Relaxed crystal structures

Ti2VO4 (Cmmm), relaxed in r2SCAN+U:
{"group": "Cmmm", "cell": {"a": 6.11, "b": 8.023, "c": 3.051}, "sites": [["Ti", "4e", 0.25, 0.25, 0], ["V", "2c", 0.5, 0, 0.5], ["O", "4g", 0.2717, 0, 0], ["O", "4j", 0, 0.2462, 0.5]]}
